Relaxed structures: P42/nmc ZrO2(101) on I41/amd NbBO4(100)

3 cells of ZrO2(101) on 2 of NbBO4(100), with [10-1] along [010]; the film is strained by +1.6% and −1.7% in the plane and +0.3% along its normal. The learned potential PET-MAD placed the film on the substrate, for up to three pairs of terminations. DFT then relaxed up to 6 Å on each side of the interface, with the rest of the substrate held and the rest of the film rigid, and the same atoms of each slab alone.

The strained slab of P42/nmc ZrO2(101) alone (84 O and 42 Zr atoms), relaxed in r2SCAN+rVV10:
126
Lattice="0 6.2162 0 -10.9643 0 0 0 0 33.6" pbc="T T F"
O -9.538 5.784 7.044
O -5.879 5.782 7.042
O -2.228 5.782 7.044
O -7.93 2.983 7.308
O -4.274 2.982 7.308
O -0.619 2.982 7.308
Zr -9.723 3.966 7.922
Zr -6.067 3.965 7.922
Zr -2.413 3.965 7.922
Zr -8.071 0.825 8.009
Zr -4.414 0.823 8.008
Zr -0.76 0.823 8.008
O -9.813 1.621 8.61
O -6.158 1.619 8.608
O -2.503 1.62 8.609
O -7.81 5.149 8.827
O -4.157 5.147 8.829
O -0.503 5.147 8.829
O -9.669 3.787 9.991
O -6.015 3.786 9.992
O -2.36 3.786 9.992
O -7.967 1.062 10.261
O -4.312 1.061 10.261
O -0.658 1.061 10.262
Zr -9.801 1.917 10.871
Zr -6.146 1.916 10.87
Zr -2.492 1.917 10.87
Zr -7.936 5.039 10.88
Zr -4.281 5.039 10.881
Zr -0.626 5.039 10.881
O -9.759 5.881 11.477
O -6.104 5.88 11.476
O -2.45 5.88 11.477
O -7.881 3.165 11.751
O -4.226 3.165 11.751
O -0.571 3.165 11.751
O -9.741 1.793 12.952
O -6.086 1.793 12.952
O -2.431 1.793 12.952
O -7.914 5.306 13.239
O -4.259 5.306 13.239
O -0.604 5.306 13.239
Zr -7.914 3.057 13.824
Zr -4.259 3.057 13.824
Zr -0.604 3.057 13.824
Zr -9.741 6.135 13.846
Zr -6.086 6.135 13.846
Zr -2.431 6.135 13.846
O -9.741 3.887 14.431
O -6.086 3.887 14.431
O -2.432 3.887 14.431
O -7.913 1.184 14.718
O -4.258 1.184 14.718
O -0.604 1.184 14.718
O -9.741 5.999 15.918
O -6.086 5.999 15.918
O -2.431 5.999 15.918
O -7.914 3.296 16.205
O -4.259 3.296 16.205
O -0.604 3.296 16.205
Zr -7.914 1.047 16.79
Zr -4.259 1.047 16.79
Zr -0.604 1.047 16.79
Zr -9.741 4.125 16.812
Zr -6.086 4.125 16.812
Zr -2.431 4.125 16.812
O -9.741 1.876 17.397
O -6.086 1.876 17.397
O -2.432 1.876 17.397
O -7.913 5.39 17.684
O -4.258 5.39 17.684
O -0.604 5.39 17.684
O -9.741 3.988 18.884
O -6.086 3.988 18.884
O -2.431 3.988 18.884
O -7.914 1.286 19.172
O -4.259 1.286 19.172
O -0.604 1.286 19.172
Zr -9.741 2.115 19.778
Zr -6.086 2.115 19.778
Zr -2.431 2.115 19.778
Zr -7.914 5.253 19.757
Zr -4.259 5.253 19.757
Zr -0.604 5.253 19.757
O -9.741 6.082 20.363
O -6.086 6.082 20.363
O -2.432 6.082 20.363
O -7.913 3.38 20.651
O -4.258 3.38 20.651
O -0.604 3.38 20.651
O -9.791 1.996 21.845
O -6.136 1.996 21.845
O -2.481 1.996 21.845
O -7.886 5.516 22.124
O -4.231 5.516 22.124
O -0.577 5.516 22.124
Zr -9.7 0.13 22.72
Zr -6.045 0.13 22.72
Zr -2.391 0.13 22.72
Zr -7.835 3.255 22.73
Zr -4.18 3.255 22.73
Zr -0.526 3.255 22.73
O -9.671 4.104 23.326
O -6.016 4.104 23.326
O -2.361 4.104 23.326
O -8.013 1.4 23.623
O -4.358 1.4 23.623
O -0.703 1.4 23.623
O -9.874 0.009 24.767
O -6.219 0.009 24.767
O -2.564 0.009 24.767
O -7.824 3.568 24.991
O -4.17 3.568 24.991
O -0.515 3.568 24.991
Zr -9.557 4.351 25.597
Zr -5.902 4.351 25.597
Zr -2.247 4.351 25.597
Zr -7.924 1.212 25.688
Zr -4.269 1.212 25.688
Zr -0.614 1.212 25.688
O -9.716 2.191 26.296
O -6.061 2.191 26.296
O -2.406 2.191 26.296
O -8.148 5.615 26.579
O -4.493 5.615 26.579
O -0.839 5.615 26.579
